Relaxed point defects in AgHgSbSe2 (P21/m)

Each is one defect in a periodic cell, named by the atoms that it adds and removes. Nearby atoms may have rearranged, and its site needn't be the most stable one. Unless it was free, the lattice is the bulk crystal's, which may come from another functional.

One Se vacancy (Ag10Hg10Sb10Se19, charge +2), loosely relaxed in r2SCAN+rVV10:
49
Lattice="6.4962 0 -9.0543 -4.7999 5.6948 -8.6727 5.6481 11.3897 -0.1908" pbc="T T T"
Se 6.982 16.084 -16.377
Hg 4.943 12.638 -16.293
Ag 1.546 7.273 -16.083
Sb 6.754 10.372 -14.655
Se 7.482 12.86 -14.63
Sb 5.297 15.551 -14.363
Se 2.898 15.814 -12.449
Se 1.413 4.383 -12.116
Sb 1.01 7.037 -12.062
Sb 8.697 12.038 -11.925
Sb 1.415 11.495 -11.328
Se 6.113 12.075 -11.157
Ag 7.39 9.649 -10.93
Se 6.459 7.29 -10.742
Se -0.914 6.925 -10.289
Hg 3.761 5.25 -10.094
Ag 5.819 3.179 -9.781
Ag -0.1 9.456 -9.796
Hg 4.647 9.954 -9.782
Ag 0.713 4.335 -9.557
Hg 8.659 4.967 -9.451
Hg 9.755 10.75 -9.509
Hg 3.569 15.557 -8.9
Hg 3.207 2.427 -8.732
Hg 3.471 12.394 -8.675
Ag 6.38 12.456 -8.56
Hg 4.07 7.703 -8.296
Ag 7.057 7.488 -8.204
Ag 1.09 13.618 -8.134
Se 1.486 9.705 -7.793
Se 7.489 10.101 -7.581
Se 6.73 4.134 -7.523
Ag 1.073 7.237 -7.434
Se 1.447 4.784 -7.092
Hg -1.975 7.353 -7.063
Sb 4.786 5.593 -6.462
Se 5.487 12.866 -6.109
Sb -0.697 4.006 -5.83
Sb 5.916 9.613 -5.564
Se 4.294 1.163 -5.517
Se 6.723 7.037 -5.367
Se 2.383 9.688 -4.194
Se 4.528 4.254 -3.781
Sb 1.726 1.508 -3.577
Se 0.21 4.111 -3.313
Sb 1.905 6.128 -2.949
Se -0.093 0.921 -1.85
Se 4.561 7.536 -1.756
Ag 5.896 9.725 -1.763

One Se vacancy (Ag10Hg10Sb10Se19), loosely relaxed in r2SCAN+rVV10:
49
Lattice="6.4962 0 -9.0543 -4.7999 5.6948 -8.6727 5.6481 11.3897 -0.1908" pbc="T T T"
Ag 2.099 7.835 -16.77
Sb 5.753 9.976 -14.991
Sb 6.165 15.984 -15.041
Se 6.031 12.561 -14.567
Se 0.87 7.179 -14.328
Se 2.231 4.101 -12.936
Se 6.529 9.772 -12.436
Sb 7.706 12.124 -12.398
Sb 2.217 6.675 -12.1
Se 1.267 9.684 -12.05
Sb 1.909 12.233 -11.978
Se 5.999 6.626 -11.14
Se 0.118 6.378 -10.62
Ag 0.667 3.847 -10.446
Se 6.181 12.678 -10.399
Hg 9.154 10.196 -10.271
Hg 3.565 14.925 -10.059
Ag 6.416 4.312 -9.96
Hg 3.794 10.146 -10.036
Se 0.297 12.607 -9.993
Hg 3.575 4.17 -9.89
Ag 6.272 8.724 -9.637
Ag 0.789 9.906 -9.414
Hg 8.916 7.244 -8.868
Hg -2.008 9.745 -8.908
Hg 3.879 7.25 -8.569
Hg 3.763 1.347 -8.301
Ag 0.92 7.307 -8.325
Hg 3.592 12.533 -8.129
Ag 1.145 2.504 -7.901
Se 1.516 16.013 -7.754
Se 7.065 9.929 -7.484
Ag 0.933 13.417 -7.54
Se 6.631 4.764 -7.224
Se 1.866 4.957 -7.205
Hg -1.734 6.925 -7.114
Ag 6.589 7.385 -7.114
Se 1.552 9.479 -6.956
Sb 5.055 10.63 -6.038
Se 5.655 13.187 -5.694
Sb 4.49 4.452 -5.611
Sb 0.4 5.228 -5.09
Se 4.743 7.067 -5.063
Se 6.501 10.136 -3.798
Se 2.304 4.475 -3.356
Sb 1.731 7.113 -3.358
Sb 1.522 1.327 -3.315
Se -0.327 1.737 -1.604
Ag 5.4 9.651 -1.445
